Relaxed structures from a DFT study of SiF3I adsorbed on Ni/Si-terminated NiSi(111)

They can include metastable forms and reference structures, such as a clean host or a free molecule. Learned potentials proposed many of the starting structures, and made any amorphous part.

A slab (F3INi42Si49), relaxed in rev-vdW-DF2 with the first 51 atoms held:
95
Lattice="12.2077 0 0 -3.6401 9.4845 0 0 0 27.5" pbc="T T F"
Si 10.925 0.632 6
Si 5.643 3.794 6
Si 0.36 6.955 6
Ni 10.224 2.833 6.214
Ni 4.942 5.995 6.214
Ni -0.341 9.156 6.214
Si 5.426 0.475 6.349
Si 0.144 3.637 6.349
Si 7.069 6.798 6.349
Si 1.746 1.488 6.425
Si 8.671 4.65 6.425
Si 3.389 7.811 6.425
Ni 3.874 2.291 6.56
Ni -1.409 5.453 6.56
Ni 5.516 8.614 6.56
Si 8.455 1.331 6.774
Si 3.172 4.492 6.774
Si -2.11 7.654 6.774
Ni 6.365 2.25 7.511
Ni 1.083 5.412 7.511
Ni 8.008 8.573 7.511
Ni -0.119 1.743 7.78
Ni 6.806 4.905 7.78
Ni 1.523 8.066 7.78
Si 9.998 2.662 8.517
Si 4.716 5.824 8.517
Si -0.567 8.985 8.517
Ni 2.372 1.702 8.731
Ni 9.297 4.863 8.731
Ni 4.015 8.025 8.731
Si 6.102 0.357 8.942
Si 4.499 2.505 8.866
Si 0.82 3.518 8.942
Si -0.783 5.667 8.866
Si 7.745 6.68 8.942
Si 6.142 8.828 8.866
Ni 8.229 1.16 9.077
Ni 2.947 4.321 9.077
Ni -2.336 7.483 9.077
Si 0.603 0.2 9.291
Si 7.528 3.361 9.291
Si 2.246 6.522 9.291
Ni 10.721 1.119 10.028
Ni 5.438 4.28 10.028
Ni 0.156 7.441 10.028
Ni 4.236 0.612 10.296
Ni -1.046 3.773 10.296
Ni 5.879 6.934 10.296
Si 2.147 1.531 11.033
Si 9.072 4.692 11.033
Si 3.789 7.854 11.033
Ni 6.724 0.555 11.225
Ni 1.442 3.716 11.228
Ni 8.363 6.882 11.238
Si 8.86 1.347 11.412
Si 3.579 4.5 11.42
Si -1.705 7.664 11.415
Si 5.17 2.365 11.489
Si -0.111 5.525 11.488
Si 6.816 8.698 11.471
Ni 0.384 0.004 11.574
Ni 7.306 3.164 11.573
Ni 2.022 6.325 11.569
Si -0.318 2.225 11.795
Si 6.61 5.383 11.79
Si 1.326 8.547 11.795
Ni 9.765 3.136 12.546
Ni -0.797 9.459 12.541
Ni 4.471 6.298 12.553
Ni 4.932 8.942 12.838
Ni 3.287 2.611 12.861
Ni -1.991 5.772 12.858
Si 6.56 0.287 13.628
Si 1.274 3.453 13.635
Si 8.211 6.596 13.65
Ni 5.724 2.521 13.717
Ni 0.432 5.684 13.72
Ni 7.375 8.843 13.699
Si 0.939 0.041 13.937
Si 7.857 3.2 13.936
Si 2.563 6.351 13.931
Si 9.501 1.234 14.034
Ni -0.497 1.859 13.987
Si 4.216 4.394 14.039
Ni 6.424 5.021 13.984
Si -1.064 7.566 14.033
Ni 1.145 8.185 13.989
Si 4.203 0.903 14.238
Si -1.085 4.062 14.239
Si 5.856 7.233 14.17
I 4.034 7.744 17.025
F 7.334 7.528 17.467
F 6.132 5.284 17.801
Si 6.034 6.842 18.055
F 6.009 7.09 19.617

A slab (F3INi42Si49), relaxed in rev-vdW-DF2 with the first 51 atoms held:
95
Lattice="12.2077 0 0 -3.6401 9.4845 0 0 0 27.5" pbc="T T F"
Si 10.925 0.632 6
Si 5.643 3.794 6
Si 0.36 6.955 6
Ni 10.224 2.833 6.214
Ni 4.942 5.995 6.214
Ni -0.341 9.156 6.214
Si 5.426 0.475 6.349
Si 0.144 3.637 6.349
Si 7.069 6.798 6.349
Si 1.746 1.488 6.425
Si 8.671 4.65 6.425
Si 3.389 7.811 6.425
Ni 3.874 2.291 6.56
Ni -1.409 5.453 6.56
Ni 5.516 8.614 6.56
Si 8.455 1.331 6.774
Si 3.172 4.492 6.774
Si -2.11 7.654 6.774
Ni 6.365 2.25 7.511
Ni 1.083 5.412 7.511
Ni 8.008 8.573 7.511
Ni -0.119 1.743 7.78
Ni 6.806 4.905 7.78
Ni 1.523 8.066 7.78
Si 9.998 2.662 8.517
Si 4.716 5.824 8.517
Si -0.567 8.985 8.517
Ni 2.372 1.702 8.731
Ni 9.297 4.863 8.731
Ni 4.015 8.025 8.731
Si 6.102 0.357 8.942
Si 4.499 2.505 8.866
Si 0.82 3.518 8.942
Si -0.783 5.667 8.866
Si 7.745 6.68 8.942
Si 6.142 8.828 8.866
Ni 8.229 1.16 9.077
Ni 2.947 4.321 9.077
Ni -2.336 7.483 9.077
Si 0.603 0.2 9.291
Si 7.528 3.361 9.291
Si 2.246 6.522 9.291
Ni 10.721 1.119 10.028
Ni 5.438 4.28 10.028
Ni 0.156 7.441 10.028
Ni 4.236 0.612 10.296
Ni -1.046 3.773 10.296
Ni 5.879 6.934 10.296
Si 2.147 1.531 11.033
Si 9.072 4.692 11.033
Si 3.789 7.854 11.033
Ni 6.725 0.554 11.227
Ni 1.438 3.721 11.239
Ni 8.366 6.879 11.222
Si 8.862 1.34 11.42
Si 3.578 4.503 11.415
Si -1.705 7.671 11.409
Si 5.173 2.363 11.488
Si -0.109 5.537 11.47
Si 6.813 8.688 11.491
Ni 0.381 0.003 11.574
Ni 7.306 3.165 11.573
Ni 2.027 6.328 11.576
Si -0.316 2.221 11.79
Si 6.608 5.387 11.795
Si 1.325 8.549 11.795
Ni 4.486 6.298 12.542
Ni -0.801 9.46 12.547
Ni 9.753 3.137 12.556
Ni -1.993 5.781 12.831
Ni 3.291 2.611 12.858
Ni 4.929 8.934 12.861
Si 6.556 0.294 13.634
Si 8.204 6.612 13.624
Ni 5.714 2.524 13.72
Si 1.285 3.434 13.65
Ni 0.449 5.682 13.701
Ni 7.366 8.845 13.719
Si 0.932 0.041 13.936
Si 7.846 3.194 13.938
Si 2.581 6.365 13.939
Si 9.497 1.233 14.04
Ni -0.503 1.86 13.982
Si 4.217 4.406 14.032
Ni 6.427 5.024 13.99
Si -1.066 7.557 14.029
Ni 1.145 8.183 13.986
Si 4.198 0.902 14.24
Si -1.069 4.074 14.172
Si 5.845 7.227 14.24
I 9.35 4.792 17.016
F 0.39 4.21 17.497
F -0.211 6.7 17.662
Si -0.695 5.237 18.018
F -0.778 5.112 19.593

A slab (F3INi42Si49), relaxed in rev-vdW-DF2 with the first 51 atoms held:
95
Lattice="12.2077 0 0 -3.6401 9.4845 0 0 0 27.5" pbc="T T F"
Si 10.925 0.632 6
Si 5.643 3.794 6
Si 0.36 6.955 6
Ni 10.224 2.833 6.214
Ni 4.942 5.995 6.214
Ni -0.341 9.156 6.214
Si 5.426 0.475 6.349
Si 0.144 3.637 6.349
Si 7.069 6.798 6.349
Si 1.746 1.488 6.425
Si 8.671 4.65 6.425
Si 3.389 7.811 6.425
Ni 3.874 2.291 6.56
Ni -1.409 5.453 6.56
Ni 5.516 8.614 6.56
Si 8.455 1.331 6.774
Si 3.172 4.492 6.774
Si -2.11 7.654 6.774
Ni 6.365 2.25 7.511
Ni 1.083 5.412 7.511
Ni 8.008 8.573 7.511
Ni -0.119 1.743 7.78
Ni 6.806 4.905 7.78
Ni 1.523 8.066 7.78
Si 9.998 2.662 8.517
Si 4.716 5.824 8.517
Si -0.567 8.985 8.517
Ni 2.372 1.702 8.731
Ni 9.297 4.863 8.731
Ni 4.015 8.025 8.731
Si 6.102 0.357 8.942
Si 4.499 2.505 8.866
Si 0.82 3.518 8.942
Si -0.783 5.667 8.866
Si 7.745 6.68 8.942
Si 6.142 8.828 8.866
Ni 8.229 1.16 9.077
Ni 2.947 4.321 9.077
Ni -2.336 7.483 9.077
Si 0.603 0.2 9.291
Si 7.528 3.361 9.291
Si 2.246 6.522 9.291
Ni 10.721 1.119 10.028
Ni 5.438 4.28 10.028
Ni 0.156 7.441 10.028
Ni 4.236 0.612 10.296
Ni -1.046 3.773 10.296
Ni 5.879 6.934 10.296
Si 2.147 1.531 11.033
Si 9.072 4.692 11.033
Si 3.789 7.854 11.033
Ni 6.725 0.554 11.228
Ni 1.438 3.719 11.235
Ni 8.367 6.878 11.226
Si 8.862 1.343 11.418
Si 3.578 4.502 11.414
Si -1.704 7.668 11.415
Si 5.173 2.363 11.489
Si -0.111 5.534 11.476
Si 6.813 8.689 11.487
Ni 0.382 0.003 11.572
Ni 7.306 3.164 11.57
Ni 2.026 6.327 11.574
Si -0.317 2.222 11.792
Si 6.609 5.386 11.792
Si 1.325 8.548 11.795
Ni 4.484 6.297 12.539
Ni -0.8 9.459 12.546
Ni 9.755 3.139 12.556
Ni -1.994 5.779 12.848
Ni 3.291 2.611 12.857
Ni 4.928 8.937 12.858
Si 6.556 0.293 13.635
Si 1.286 3.439 13.645
Si 8.201 6.609 13.632
Ni 5.717 2.525 13.721
Ni 0.45 5.685 13.703
Ni 7.365 8.845 13.712
Si 0.931 0.036 13.936
Si 7.848 3.202 13.935
Si 2.582 6.367 13.935
Si 9.498 1.234 14.036
Ni -0.5 1.859 13.987
Si 4.215 4.404 14.033
Ni 6.423 5.026 13.982
Si -1.065 7.56 14.036
Ni 1.146 8.184 13.987
Si 4.2 0.903 14.238
Si -1.064 4.07 14.184
Si 5.843 7.229 14.229
I 9.63 4.168 17.194
F 7.98 7.05 17.214
F 6.43 5.036 17.611
Si 7.855 5.644 17.932
F 7.945 5.885 19.494

A slab (F3INi42Si49), relaxed in rev-vdW-DF2 with the first 51 atoms held:
95
Lattice="12.2077 0 0 -3.6401 9.4845 0 0 0 27.5" pbc="T T F"
Si 10.925 0.632 6
Si 5.643 3.794 6
Si 0.36 6.955 6
Ni 10.224 2.833 6.214
Ni 4.942 5.995 6.214
Ni -0.341 9.156 6.214
Si 5.426 0.475 6.349
Si 0.144 3.637 6.349
Si 7.069 6.798 6.349
Si 1.746 1.488 6.425
Si 8.671 4.65 6.425
Si 3.389 7.811 6.425
Ni 3.874 2.291 6.56
Ni -1.409 5.453 6.56
Ni 5.516 8.614 6.56
Si 8.455 1.331 6.774
Si 3.172 4.492 6.774
Si -2.11 7.654 6.774
Ni 6.365 2.25 7.511
Ni 1.083 5.412 7.511
Ni 8.008 8.573 7.511
Ni -0.119 1.743 7.78
Ni 6.806 4.905 7.78
Ni 1.523 8.066 7.78
Si 9.998 2.662 8.517
Si 4.716 5.824 8.517
Si -0.567 8.985 8.517
Ni 2.372 1.702 8.731
Ni 9.297 4.863 8.731
Ni 4.015 8.025 8.731
Si 6.102 0.357 8.942
Si 4.499 2.505 8.866
Si 0.82 3.518 8.942
Si -0.783 5.667 8.866
Si 7.745 6.68 8.942
Si 6.142 8.828 8.866
Ni 8.229 1.16 9.077
Ni 2.947 4.321 9.077
Ni -2.336 7.483 9.077
Si 0.603 0.2 9.291
Si 7.528 3.361 9.291
Si 2.246 6.522 9.291
Ni 10.721 1.119 10.028
Ni 5.438 4.28 10.028
Ni 0.156 7.441 10.028
Ni 4.236 0.612 10.296
Ni -1.046 3.773 10.296
Ni 5.879 6.934 10.296
Si 2.147 1.531 11.033
Si 9.072 4.692 11.033
Si 3.789 7.854 11.033
Ni 6.725 0.554 11.227
Ni 1.437 3.721 11.239
Ni 8.366 6.879 11.222
Si 8.862 1.339 11.42
Si 3.578 4.503 11.415
Si -1.705 7.671 11.409
Si 5.173 2.363 11.488
Si -0.109 5.537 11.47
Si 6.813 8.688 11.49
Ni 0.381 0.003 11.573
Ni 7.306 3.165 11.572
Ni 2.027 6.328 11.576
Si -0.316 2.221 11.789
Si 6.608 5.386 11.795
Si 1.325 8.549 11.795
Ni 4.486 6.298 12.542
Ni -0.8 9.46 12.547
Ni 9.753 3.137 12.556
Ni -1.993 5.781 12.831
Ni 3.292 2.611 12.857
Ni 4.929 8.934 12.861
Si 6.556 0.293 13.634
Si 8.204 6.612 13.624
Ni 5.714 2.524 13.72
Si 1.285 3.433 13.651
Ni 0.45 5.681 13.7
Ni 7.366 8.845 13.718
Si 0.932 0.041 13.936
Si 7.846 3.193 13.938
Si 2.582 6.365 13.939
Si 9.497 1.233 14.04
Ni -0.503 1.86 13.982
Si 4.218 4.405 14.032
Ni 6.428 5.024 13.99
Si -1.065 7.557 14.029
Ni 1.146 8.183 13.986
Si 4.198 0.902 14.24
Si -1.069 4.074 14.171
Si 5.845 7.227 14.24
I 9.351 4.778 17.01
F 0.351 4.036 17.531
F -0.115 6.558 17.626
Si -0.68 5.133 18.017
F -0.78 5.055 19.594

A slab (F3INi42Si49), relaxed in rev-vdW-DF2 with the first 51 atoms held:
95
Lattice="12.2077 0 0 -3.6401 9.4845 0 0 0 27.5" pbc="T T F"
Si 10.925 0.632 6
Si 5.643 3.794 6
Si 0.36 6.955 6
Ni 10.224 2.833 6.214
Ni 4.942 5.995 6.214
Ni -0.341 9.156 6.214
Si 5.426 0.475 6.349
Si 0.144 3.637 6.349
Si 7.069 6.798 6.349
Si 1.746 1.488 6.425
Si 8.671 4.65 6.425
Si 3.389 7.811 6.425
Ni 3.874 2.291 6.56
Ni -1.409 5.453 6.56
Ni 5.516 8.614 6.56
Si 8.455 1.331 6.774
Si 3.172 4.492 6.774
Si -2.11 7.654 6.774
Ni 6.365 2.25 7.511
Ni 1.083 5.412 7.511
Ni 8.008 8.573 7.511
Ni -0.119 1.743 7.78
Ni 6.806 4.905 7.78
Ni 1.523 8.066 7.78
Si 9.998 2.662 8.517
Si 4.716 5.824 8.517
Si -0.567 8.985 8.517
Ni 2.372 1.702 8.731
Ni 9.297 4.863 8.731
Ni 4.015 8.025 8.731
Si 6.102 0.357 8.942
Si 4.499 2.505 8.866
Si 0.82 3.518 8.942
Si -0.783 5.667 8.866
Si 7.745 6.68 8.942
Si 6.142 8.828 8.866
Ni 8.229 1.16 9.077
Ni 2.947 4.321 9.077
Ni -2.336 7.483 9.077
Si 0.603 0.2 9.291
Si 7.528 3.361 9.291
Si 2.246 6.522 9.291
Ni 10.721 1.119 10.028
Ni 5.438 4.28 10.028
Ni 0.156 7.441 10.028
Ni 4.236 0.612 10.296
Ni -1.046 3.773 10.296
Ni 5.879 6.934 10.296
Si 2.147 1.531 11.033
Si 9.072 4.692 11.033
Si 3.789 7.854 11.033
Ni 6.72 0.559 11.239
Ni 1.441 3.717 11.222
Ni 8.367 6.877 11.227
Si 8.861 1.342 11.415
Si 3.578 4.509 11.409
Si -1.703 7.663 11.42
Si 5.174 2.375 11.47
Si -0.112 5.526 11.491
Si 6.815 8.686 11.488
Ni 0.381 0.004 11.572
Ni 7.309 3.166 11.576
Ni 2.023 6.326 11.573
Si -0.317 2.225 11.795
Si 6.607 5.387 11.795
Si 1.327 8.544 11.789
Ni 9.768 3.137 12.542
Ni 4.482 6.298 12.547
Ni -0.812 9.46 12.556
Ni 3.29 2.62 12.831
Ni -1.996 5.772 12.861
Ni 4.934 8.934 12.858
Si 1.279 3.451 13.623
Si 8.199 6.617 13.634
Si 6.567 0.272 13.65
Ni 5.732 2.52 13.701
Ni 0.441 5.684 13.719
Ni 7.357 8.847 13.72
Si 0.92 0.032 13.938
Si 7.864 3.204 13.939
Si 2.574 6.364 13.936
Si 9.5 1.244 14.032
Ni -0.498 1.863 13.99
Si 4.217 4.396 14.029
Ni 6.428 5.022 13.986
Si -1.069 7.556 14.04
Ni 1.139 8.183 13.982
Si 4.213 0.913 14.172
Si -1.08 4.065 14.24
Si 5.841 7.225 14.24
I 2.417 1.614 17.011
F 5.625 0.876 17.537
F 5.156 3.398 17.622
Si 4.592 1.974 18.018
F 4.491 1.902 19.596
